Relaxed structures from a DFT study of CH2NCH2 adsorbed on Si-terminated tetragonal WSi2(112)

They can include metastable forms and reference structures, such as a clean host or a free molecule. Learned potentials proposed many of the starting structures, and made any amorphous part.

A slab (C2H4NSi60W24), relaxed in rev-vdW-DF2 with the first 48 atoms held:
91
Lattice="12.8777 0 0 -3.2607 9.6582 0 0 0 25" pbc="T T F"
Si 3.079 3.092 6
Si 9.518 3.092 6
Si -0.154 6.311 6
Si 6.285 6.311 6
Si 3.051 9.531 6
Si 9.49 9.531 6
Si 5.51 2.3 6.67
Si 11.949 2.3 6.67
Si 2.276 5.519 6.67
Si 8.715 5.519 6.67
Si -0.957 8.739 6.67
Si 5.482 8.739 6.67
W 1.479 1.485 7.322
W 7.918 1.485 7.322
W 4.685 4.705 7.322
W 11.124 4.705 7.322
W 1.451 7.924 7.322
W 7.89 7.924 7.322
Si 3.887 0.671 7.973
Si 10.326 0.671 7.973
Si 0.654 3.89 7.973
Si 7.093 3.89 7.973
Si 3.86 7.109 7.973
Si 10.299 7.109 7.973
Si 3.085 3.098 8.643
Si 9.524 3.098 8.643
Si -0.148 6.317 8.643
Si 6.29 6.317 8.643
Si 3.057 9.537 8.643
Si 9.496 9.537 8.643
W 5.493 2.283 9.294
W 11.932 2.283 9.294
W 2.26 5.503 9.294
W 8.699 5.503 9.294
W -0.973 8.722 9.294
W 5.465 8.722 9.294
Si 1.462 1.468 9.946
Si 7.901 1.468 9.946
Si 4.668 4.688 9.946
Si 11.107 4.688 9.946
Si 1.435 7.907 9.946
Si 7.874 7.907 9.946
Si 3.893 0.676 10.616
Si 10.332 0.676 10.616
Si 0.66 3.896 10.616
Si 7.099 3.896 10.616
Si 3.866 7.115 10.616
Si 10.304 7.115 10.616
W 3.08 3.093 11.268
W 9.52 3.095 11.298
W -0.156 6.316 11.294
W 6.277 6.305 11.269
W 3.049 9.523 11.268
W 9.499 9.54 11.281
Si 5.511 2.296 11.88
Si 11.952 2.28 11.896
Si 2.277 5.513 11.875
Si 8.705 5.507 11.873
Si -0.981 8.747 11.894
Si 5.468 8.729 11.873
Si 1.483 1.498 12.674
Si 11.106 4.704 12.738
Si 1.439 7.907 12.739
Si 7.83 7.876 12.692
Si 7.894 1.462 12.784
Si 4.666 4.68 12.759
W 3.911 0.69 13.165
W 10.37 0.677 13.168
W 0.668 3.922 13.174
W 7.129 3.91 13.194
W 3.881 7.138 13.19
W 10.312 7.149 13.174
Si 3.034 3.055 13.879
Si 9.522 3.081 13.916
Si -0.181 6.308 13.918
Si 6.259 6.306 13.895
Si 3.02 9.524 13.879
Si 9.294 9.335 14.008
Si 5.475 2.393 14.378
Si 2.311 5.536 14.359
Si 8.705 5.636 14.363
Si 5.492 8.84 14.376
Si 11.899 2.425 14.479
Si -0.833 8.7 14.475
N 0.325 0.332 15.504
C -0.281 1.541 16.074
C -1.713 9.408 16.069
H 2.191 0.535 16.499
H 0.492 2.184 16.526
H 11.837 1.3 16.839
H -1.937 8.657 16.848

A slab (C2H4NSi60W24), relaxed in rev-vdW-DF2 with the first 48 atoms held:
91
Lattice="12.8777 0 0 -3.2607 9.6582 0 0 0 25" pbc="T T F"
Si 3.079 3.092 6
Si 9.518 3.092 6
Si -0.154 6.311 6
Si 6.285 6.311 6
Si 3.051 9.531 6
Si 9.49 9.531 6
Si 5.51 2.3 6.67
Si 11.949 2.3 6.67
Si 2.276 5.519 6.67
Si 8.715 5.519 6.67
Si -0.957 8.739 6.67
Si 5.482 8.739 6.67
W 1.479 1.485 7.322
W 7.918 1.485 7.322
W 4.685 4.705 7.322
W 11.124 4.705 7.322
W 1.451 7.924 7.322
W 7.89 7.924 7.322
Si 3.887 0.671 7.973
Si 10.326 0.671 7.973
Si 0.654 3.89 7.973
Si 7.093 3.89 7.973
Si 3.86 7.109 7.973
Si 10.299 7.109 7.973
Si 3.085 3.098 8.643
Si 9.524 3.098 8.643
Si -0.148 6.317 8.643
Si 6.29 6.317 8.643
Si 3.057 9.537 8.643
Si 9.496 9.537 8.643
W 5.493 2.283 9.294
W 11.932 2.283 9.294
W 2.26 5.503 9.294
W 8.699 5.503 9.294
W -0.973 8.722 9.294
W 5.465 8.722 9.294
Si 1.462 1.468 9.946
Si 7.901 1.468 9.946
Si 4.668 4.688 9.946
Si 11.107 4.688 9.946
Si 1.435 7.907 9.946
Si 7.874 7.907 9.946
Si 3.893 0.676 10.616
Si 10.332 0.676 10.616
Si 0.66 3.896 10.616
Si 7.099 3.896 10.616
Si 3.866 7.115 10.616
Si 10.304 7.115 10.616
W 3.074 3.098 11.269
W 9.518 3.092 11.269
W -0.149 6.305 11.281
W 6.279 6.324 11.29
W 3.056 9.514 11.312
W 9.488 9.524 11.251
Si 5.514 2.3 11.902
Si 11.957 2.306 11.869
Si 2.273 5.508 11.882
Si 8.719 5.523 11.871
Si -0.987 8.728 11.969
Si 5.463 8.749 11.95
Si 1.487 7.852 12.568
Si 4.673 4.699 12.684
Si 7.911 7.921 12.666
Si 1.465 1.431 12.765
Si 7.954 1.489 12.8
Si 11.102 4.648 12.751
W 3.938 0.698 13.167
W 10.395 0.698 13.17
W 0.68 3.945 13.204
W 7.115 3.963 13.173
W 3.881 7.11 13.222
W 10.283 7.087 13.154
Si 6.268 0.136 13.883
Si 3.085 2.996 13.881
Si 9.541 3.035 13.901
Si -0.236 6.317 13.909
Si 6.262 6.263 13.907
Si 9.558 9.409 13.915
Si -0.664 2.143 14.341
Si 2.526 5.309 14.364
Si 8.894 5.427 14.364
Si 5.57 2.439 14.451
Si 5.962 8.561 14.477
Si 0.607 8.434 14.755
N 3.362 8.443 15.069
C 2.159 8.198 15.914
C 4.614 8.618 15.86
H 2.229 7.194 16.37
H 4.731 7.749 16.53
H 4.582 9.541 16.467
H 2.134 8.954 16.721

A slab (C2H4NSi60W24), relaxed in rev-vdW-DF2 with the first 48 atoms held:
91
Lattice="12.8777 0 0 -3.2607 9.6582 0 0 0 25" pbc="T T F"
Si 3.079 3.092 6
Si 9.518 3.092 6
Si -0.154 6.311 6
Si 6.285 6.311 6
Si 3.051 9.531 6
Si 9.49 9.531 6
Si 5.51 2.3 6.67
Si 11.949 2.3 6.67
Si 2.276 5.519 6.67
Si 8.715 5.519 6.67
Si -0.957 8.739 6.67
Si 5.482 8.739 6.67
W 1.479 1.485 7.322
W 7.918 1.485 7.322
W 4.685 4.705 7.322
W 11.124 4.705 7.322
W 1.451 7.924 7.322
W 7.89 7.924 7.322
Si 3.887 0.671 7.973
Si 10.326 0.671 7.973
Si 0.654 3.89 7.973
Si 7.093 3.89 7.973
Si 3.86 7.109 7.973
Si 10.299 7.109 7.973
Si 3.085 3.098 8.643
Si 9.524 3.098 8.643
Si -0.148 6.317 8.643
Si 6.29 6.317 8.643
Si 3.057 9.537 8.643
Si 9.496 9.537 8.643
W 5.493 2.283 9.294
W 11.932 2.283 9.294
W 2.26 5.503 9.294
W 8.699 5.503 9.294
W -0.973 8.722 9.294
W 5.465 8.722 9.294
Si 1.462 1.468 9.946
Si 7.901 1.468 9.946
Si 4.668 4.688 9.946
Si 11.107 4.688 9.946
Si 1.435 7.907 9.946
Si 7.874 7.907 9.946
Si 3.893 0.676 10.616
Si 10.332 0.676 10.616
Si 0.66 3.896 10.616
Si 7.099 3.896 10.616
Si 3.866 7.115 10.616
Si 10.304 7.115 10.616
W 3.08 3.09 11.284
W 9.53 3.097 11.261
W -0.156 6.31 11.256
W 6.279 6.321 11.272
W 3.041 9.522 11.276
W 9.491 9.525 11.28
Si 5.546 2.263 11.899
Si 11.944 2.29 11.875
Si 2.264 5.513 11.88
Si 8.723 5.537 11.871
Si -0.975 8.752 11.861
Si 5.458 8.762 11.9
Si 4.683 4.7 12.658
Si 11.103 4.655 12.747
Si 1.427 7.883 12.677
Si 1.483 1.427 12.766
Si 7.875 7.904 12.758
Si 7.826 1.44 12.945
W 3.904 0.72 13.17
W 10.345 0.705 13.181
W 0.706 3.913 13.192
W 7.133 3.951 13.169
W 3.88 7.112 13.185
W 10.342 7.143 13.209
Si -0.16 6.197 13.826
Si 3.078 3.029 13.899
Si 9.522 3.039 13.876
Si 6.284 6.272 13.885
Si 9.496 9.464 13.91
Si 3.095 9.387 13.989
Si -0.673 2.15 14.37
Si 5.461 2.633 14.436
Si 2.494 5.41 14.387
Si 8.917 5.434 14.354
Si -0.459 8.458 14.434
Si 5.706 8.633 14.421
N 4.93 0.167 15.148
C 5.317 1.398 15.906
C 0.762 8.87 15.895
H 1.31 8.017 16.329
H 6.21 1.24 16.536
H 4.476 1.706 16.549
H 0.287 9.439 16.71
